Relaxed structures: Fm-3m LiF(100) on Pna21 BiInO3(100)

6 cells of LiF(100) on 1 of BiInO3(100), with [011] along [010]; the film is strained by +0.2% and −1.1% in the plane and +0.5% along its normal. The learned potential PET-MAD placed the film on the substrate, for up to three pairs of terminations. DFT then relaxed up to 6 Å on each side of the interface, with the rest of the substrate held and the rest of the film rigid, and the same atoms of each slab alone.

The interface (14 Bi, 54 F, 14 In, 54 Li and 42 O atoms), relaxed in r2SCAN+rVV10:
178
Lattice="5.6183 0 0 0 8.3225 0 0 0 51.2" pbc="T T F"
O 3.938 1.858 6.627
O 3.833 5.842 6.556
Bi 3.04 0.002 7.088
O 0.732 3.949 7.254
In 0.024 2.031 7.749
Bi 2.853 4.308 7.746
In 5.562 5.933 7.678
O 4.978 8.033 7.941
O 1.873 6.187 8.52
O 1.795 1.15 8.642
O 4.517 5.354 9.441
O 4.769 1.953 9.703
O 2.126 3.852 10.242
Bi 5.581 8.252 10.252
In 2.781 1.85 10.517
In 2.779 5.98 10.558
O 3.441 8.021 10.836
Bi 5.614 4.11 10.967
O 0.9 6.107 11.561
O 1.094 1.204 11.795
O 3.903 5.366 12.323
O 3.706 1.941 12.572
Bi 2.816 8.309 13.202
O 0.643 3.872 13.275
In 0.002 1.855 13.553
In 5.616 6.017 13.552
O 4.975 8.034 13.83
Bi 2.802 4.148 13.903
O 1.912 6.102 14.533
O 1.715 1.204 14.781
O 4.524 5.366 15.309
O 4.721 1.941 15.557
Bi 5.611 8.309 16.188
O 2.166 3.872 16.26
In 2.807 1.855 16.539
In 2.811 6.017 16.537
O 3.452 8.034 16.816
Bi 0.007 4.148 16.889
O 0.897 6.102 17.519
O 1.094 1.204 17.767
O 3.903 5.366 18.295
O 3.706 1.941 18.543
O 0.643 3.872 19.246
Bi 2.816 8.309 19.173
In 0.002 1.855 19.525
In 5.616 6.017 19.523
O 4.975 8.034 19.802
Bi 2.802 4.148 19.874
O 1.912 6.102 20.505
O 1.715 1.204 20.753
O 4.524 5.366 21.281
O 4.707 1.964 21.506
Bi 5.612 8.306 22.11
O 2.158 3.875 22.248
In 2.828 1.836 22.529
In 2.82 6.028 22.531
Bi 0.029 4.092 22.822
O 3.474 8.03 22.765
O 0.846 6.106 23.388
O 1.052 1.269 23.616
O 3.805 5.347 24.42
O 3.732 2.025 24.553
O 0.614 3.909 25.225
Bi 2.751 0.063 25.271
In 5.584 6.184 25.326
In 0.029 1.777 25.414
O 4.847 8.09 25.818
Bi 2.605 4.248 25.976
O 1.729 6.149 26.384
O 1.729 1.459 26.522
Li 1.59 0.942 28.42
Li 1.577 6.47 28.399
F 0.139 5.023 28.604
F 3.007 4.991 28.559
F 3.026 7.835 28.585
Li 4.399 0.87 28.744
F 0.12 2.306 28.654
F 3.021 2.333 28.749
Li 4.417 6.492 28.749
F 0.185 7.825 28.676
Li 1.525 3.601 28.85
Li 4.404 3.652 28.84
F 1.593 6.426 30.65
Li 0.222 7.832 30.623
Li 2.949 7.834 30.619
F 1.583 0.901 30.678
F 4.392 0.882 30.683
Li 0.175 2.243 30.7
Li 2.979 2.252 30.689
F 1.568 3.677 30.699
F 4.395 3.685 30.713
Li 0.186 5.089 30.678
Li 2.971 5.073 30.697
F 4.382 6.434 30.654
Li 1.581 0.885 32.667
Li 4.387 0.878 32.668
F 0.175 2.278 32.675
F 2.985 2.28 32.674
Li 1.577 3.668 32.684
Li 4.391 3.669 32.678
F 0.177 5.063 32.673
F 2.983 5.058 32.673
Li 1.581 6.448 32.667
Li 4.389 6.45 32.666
F 0.179 7.824 32.663
F 2.984 7.825 32.664
F 1.58 0.893 34.667
F 4.389 0.893 34.667
Li 0.175 2.28 34.667
Li 2.984 2.28 34.667
F 1.58 3.667 34.667
F 4.389 3.667 34.667
Li 0.175 5.054 34.667
Li 2.984 5.054 34.667
F 1.58 6.441 34.667
F 4.389 6.441 34.667
Li 0.175 7.829 34.667
Li 2.984 7.829 34.667
Li 1.58 0.893 36.661
Li 4.389 0.893 36.661
F 0.175 2.28 36.661
F 2.984 2.28 36.661
Li 1.58 3.667 36.661
Li 4.389 3.667 36.661
F 0.175 5.054 36.661
F 2.984 5.054 36.661
Li 1.58 6.441 36.661
Li 4.389 6.441 36.661
F 0.175 7.829 36.661
F 2.984 7.829 36.661
F 1.58 0.893 38.655
F 4.389 0.893 38.655
Li 0.175 2.28 38.655
Li 2.984 2.28 38.655
F 1.58 3.667 38.655
F 4.389 3.667 38.655
Li 0.175 5.054 38.655
Li 2.984 5.054 38.655
F 1.58 6.441 38.655
F 4.389 6.441 38.655
Li 0.175 7.829 38.655
Li 2.984 7.829 38.655
Li 1.58 0.893 40.649
Li 4.389 0.893 40.649
F 0.175 2.28 40.649
F 2.984 2.28 40.649
Li 1.58 3.667 40.649
Li 4.389 3.667 40.649
F 0.175 5.054 40.649
F 2.984 5.054 40.649
Li 1.58 6.441 40.649
Li 4.389 6.441 40.649
F 0.175 7.829 40.649
F 2.984 7.829 40.649
F 1.582 0.893 42.644
F 4.391 0.893 42.644
F 1.582 3.667 42.644
F 4.391 3.667 42.644
F 1.582 6.441 42.644
F 4.391 6.441 42.644
Li 0.179 2.281 42.655
Li 2.988 2.281 42.655
Li 0.179 5.056 42.655
Li 2.988 5.056 42.655
Li 0.179 7.83 42.655
Li 2.988 7.83 42.655
Li 1.581 0.891 44.594
Li 4.391 0.891 44.594
Li 1.581 3.666 44.594
Li 4.391 3.666 44.594
Li 1.581 6.44 44.594
Li 4.391 6.44 44.594
F 0.18 2.28 44.677
F 2.989 2.28 44.677
F 0.18 5.054 44.677
F 2.989 5.054 44.677
F 0.18 7.828 44.677
F 2.989 7.828 44.677

The strained slab of Fm-3m LiF(100) alone (54 F and 54 Li atoms), relaxed in r2SCAN+rVV10:
108
Lattice="5.6183 0 0 0 8.3225 0 0 0 30.24" pbc="T T F"
F 0.174 2.278 7.119
F 2.982 2.278 7.119
F 0.174 5.053 7.118
F 2.983 5.053 7.119
F 0.174 7.827 7.118
F 2.983 7.827 7.118
Li 1.578 0.891 7.178
Li 4.386 0.889 7.177
Li 1.578 3.665 7.178
Li 4.386 3.665 7.179
Li 1.577 6.439 7.177
Li 4.388 6.438 7.179
F 1.578 0.892 9.137
F 4.387 0.892 9.136
Li 0.172 2.279 9.12
Li 2.981 2.279 9.126
F 1.578 3.666 9.136
F 4.387 3.666 9.136
Li 0.173 5.053 9.126
Li 2.981 5.053 9.125
F 1.578 6.441 9.136
F 4.388 6.44 9.136
Li 0.173 7.827 9.125
Li 2.981 7.827 9.125
Li 1.575 0.893 11.13
Li 4.386 0.893 11.131
F 0.172 2.28 11.131
F 2.982 2.28 11.13
Li 1.575 3.666 11.13
Li 4.386 3.666 11.131
F 0.173 5.054 11.131
F 2.982 5.054 11.131
Li 1.576 6.441 11.131
Li 4.384 6.441 11.131
F 0.173 7.828 11.131
F 2.982 7.828 11.131
F 1.576 0.893 13.127
F 4.385 0.893 13.127
Li 0.171 2.28 13.127
Li 2.981 2.28 13.127
F 1.576 3.667 13.127
F 4.385 3.667 13.127
Li 0.171 5.054 13.127
Li 2.981 5.054 13.127
F 1.576 6.441 13.127
F 4.385 6.441 13.127
Li 0.171 7.829 13.127
Li 2.981 7.829 13.127
Li 1.576 0.893 15.121
Li 4.385 0.893 15.121
F 0.171 2.28 15.121
F 2.981 2.28 15.121
Li 1.576 3.667 15.121
Li 4.385 3.667 15.121
F 0.171 5.054 15.121
F 2.981 5.054 15.121
Li 1.576 6.441 15.121
Li 4.385 6.441 15.121
F 0.171 7.829 15.121
F 2.981 7.829 15.121
F 1.576 0.893 17.115
F 4.385 0.893 17.115
Li 0.171 2.28 17.115
Li 2.981 2.28 17.115
F 1.576 3.667 17.115
F 4.385 3.667 17.115
Li 0.171 5.054 17.115
Li 2.981 5.054 17.115
F 1.576 6.441 17.115
F 4.385 6.441 17.115
Li 0.171 7.829 17.115
Li 2.981 7.829 17.115
Li 1.576 0.893 19.109
Li 4.385 0.893 19.109
F 0.171 2.28 19.109
F 2.981 2.28 19.109
Li 1.576 3.667 19.109
Li 4.385 3.667 19.109
F 0.171 5.054 19.109
F 2.981 5.054 19.109
Li 1.576 6.441 19.109
Li 4.385 6.441 19.109
F 0.171 7.829 19.109
F 2.981 7.829 19.109
F 1.579 0.893 21.105
F 4.388 0.893 21.105
Li 0.175 2.281 21.115
Li 2.984 2.281 21.115
F 1.579 3.667 21.105
F 4.388 3.667 21.105
Li 0.175 5.056 21.115
Li 2.984 5.056 21.115
F 1.579 6.441 21.105
F 4.388 6.441 21.105
Li 0.175 7.83 21.115
Li 2.984 7.83 21.115
Li 1.578 0.891 23.055
Li 4.387 0.891 23.055
F 0.176 2.28 23.137
F 2.985 2.28 23.137
Li 1.578 3.666 23.055
Li 4.387 3.666 23.055
F 0.176 5.054 23.137
F 2.985 5.054 23.137
Li 1.578 6.44 23.055
Li 4.387 6.44 23.055
F 0.176 7.828 23.137
F 2.985 7.828 23.137
